Relaxed surfaces of CdHgTe2 (I-42d)

Miller indices refer to the conventional cell with roughly a = 6.5 Å, c = 13.1 Å. A slab's termination, or an adsorbate's site, needn't be the most stable one. Unless it was free, the lattice is the bulk crystal's, which may come from another functional.

A (110) slab (6 Cd, 6 Hg and 12 Te atoms), relaxed in r2SCAN:
24
Lattice="8.0438 0 0 -2.6905 7.5805 0 0 0 25.99" pbc="T T F"
Te 0.011 2.838 6.948
Te 2.651 6.641 6.981
Hg 7.73 0.206 7.829
Cd 2.383 4.007 7.844
Hg -1.253 3.727 9.271
Cd 1.422 7.531 9.346
Te 4.116 2.782 9.629
Te -1.251 6.571 9.618
Te 0.045 2.799 11.737
Te 2.75 6.585 11.733
Hg 2.713 3.738 12.001
Cd -2.616 7.543 11.951
Cd -1.27 3.753 14.039
Hg 1.368 7.528 13.989
Te 4.095 2.794 14.257
Te -1.3 6.59 14.253
Te 0.094 2.78 16.372
Te 2.771 6.572 16.361
Cd 2.767 3.741 16.644
Hg -2.598 7.517 16.719
Cd 3.728 0.217 18.146
Hg 6.385 3.997 18.161
Te 3.997 2.851 19.009
Te -1.335 6.629 19.042

A (102) slab (10 Cd, 10 Hg and 20 Te atoms), relaxed in r2SCAN:
40
Lattice="6.5621 0 0 0 18.5724 0 0 0 23.676" pbc="T T F"
Te 1.629 4.654 6.973
Te 1.617 9.286 6.984
Te 1.593 13.907 7.011
Te 1.599 18.567 6.992
Hg 2.906 2.31 7.777
Cd 2.934 6.972 7.792
Cd 2.92 11.604 7.811
Hg 2.882 16.24 7.79
Cd 0.134 0.006 9.405
Hg 0.204 4.658 9.387
Hg 0.208 9.278 9.408
Cd 0.141 13.918 9.426
Te 5.066 2.34 9.533
Te 5.059 16.248 9.532
Te 5.064 6.967 9.566
Te 5.063 11.591 9.569
Te 1.715 0.021 11.81
Cd 3.391 2.332 11.819
Te 1.726 4.646 11.838
Te 1.704 13.932 11.838
Hg 3.359 16.261 11.819
Cd 3.391 6.961 11.857
Te 1.715 9.271 11.866
Hg 3.359 11.603 11.857
Te 5.064 2.325 14.11
Te 5.066 6.953 14.143
Te 5.059 11.616 14.144
Te 5.063 16.274 14.107
Cd 0.141 13.947 14.25
Hg 0.208 0.014 14.268
Hg 0.204 4.634 14.289
Cd 0.134 9.286 14.271
Cd 2.934 2.32 15.884
Hg 2.906 6.982 15.899
Hg 2.882 11.625 15.886
Cd 2.92 16.261 15.865
Te 1.617 0.006 16.692
Te 1.629 4.638 16.703
Te 1.599 9.297 16.684
Te 1.593 13.958 16.665

A (100) slab (8 Cd, 8 Hg and 16 Te atoms), relaxed in r2SCAN:
32
Lattice="6.5621 0 0 0 13.1412 0 0 0 27.5041" pbc="T T F"
Hg 6.547 6.577 8.607
Cd 0.013 0.003 8.696
Te 1.871 1.882 8.754
Te 4.692 4.71 8.754
Te 1.857 8.427 8.765
Te 4.711 11.272 8.764
Hg 3.286 0.009 10.437
Hg 6.561 3.29 10.448
Cd 3.271 6.562 10.457
Cd 6.559 9.849 10.459
Te 4.956 1.61 12.122
Te 1.603 4.964 12.123
Te 4.965 8.158 12.108
Te 1.596 11.541 12.105
Hg 3.293 9.854 13.627
Cd 3.276 3.288 13.67
Cd 6.557 13.138 13.835
Hg 0.012 6.573 13.877
Te 1.675 1.675 15.382
Te 4.877 4.885 15.399
Te 1.684 8.269 15.396
Te 4.884 11.462 15.381
Cd 3.278 6.578 17.045
Cd 6.552 9.865 17.047
Hg 0.005 3.276 17.067
Hg 3.28 13.137 17.056
Te 1.43 5.154 18.74
Te 5.138 8 18.739
Te 5.152 1.403 18.75
Cd 3.294 3.282 18.808
Te 1.411 11.716 18.75
Hg 3.266 9.85 18.897

A (101) slab (12 Cd, 12 Hg and 24 Te atoms), relaxed in r2SCAN with the first 26 atoms held:
48
Lattice="8.0438 0 0 -2.6905 11.9827 0 0 0 31.9924" pbc="T T F"
Te 0.006 5.388 11.587
Te 2.683 11.379 11.587
Hg 5.367 4.789 12.327
Hg 0 10.781 12.327
Te 1.352 1.201 13.061
Te 4.028 7.192 13.061
Hg 6.712 0.595 13.795
Hg 1.345 6.586 13.795
Te 5.368 2.992 14.535
Te 0.001 8.984 14.535
Cd 2.691 2.392 15.262
Cd 5.367 8.383 15.262
Te 1.346 4.782 15.996
Te 4.023 10.773 15.996
Cd 6.712 4.188 16.73
Cd 1.345 10.18 16.73
Te 2.697 0.592 17.458
Te 5.373 6.583 17.458
Hg 2.691 5.985 18.198
Hg -2.677 11.977 18.198
Te 6.719 2.396 18.932
Te 1.352 8.388 18.932
Hg 4.036 1.791 19.665
Hg -1.331 7.782 19.665
Te 2.691 4.188 20.406
Te 5.368 10.179 20.406
Te 1.642 11.429 7.088
Hg 2.066 0.473 7.956
Te 0.034 2.163 8.446
Te 2.645 8.04 8.498
Cd 5.72 0.742 9.075
Hg 3.45 5.599 9.163
Cd 0.303 7.682 9.988
Te -1.409 9.819 10.025
Te 4.147 3.246 10.211
Cd 1.321 2.911 10.827
Cd 4.072 9.002 10.852
Cd -0.032 3.607 21.167
Cd 2.73 9.455 21.159
Te 1.084 11.797 21.734
Te -1.201 6.063 21.944
Cd 4.074 5.952 22.064
Hg 5.865 0.939 22.9
Cd -1.648 11.283 22.91
Te 0.148 1.978 23.528
Te 2.942 7.982 23.553
Hg 0.249 8.157 23.832
Te -1.669 9.553 25.012
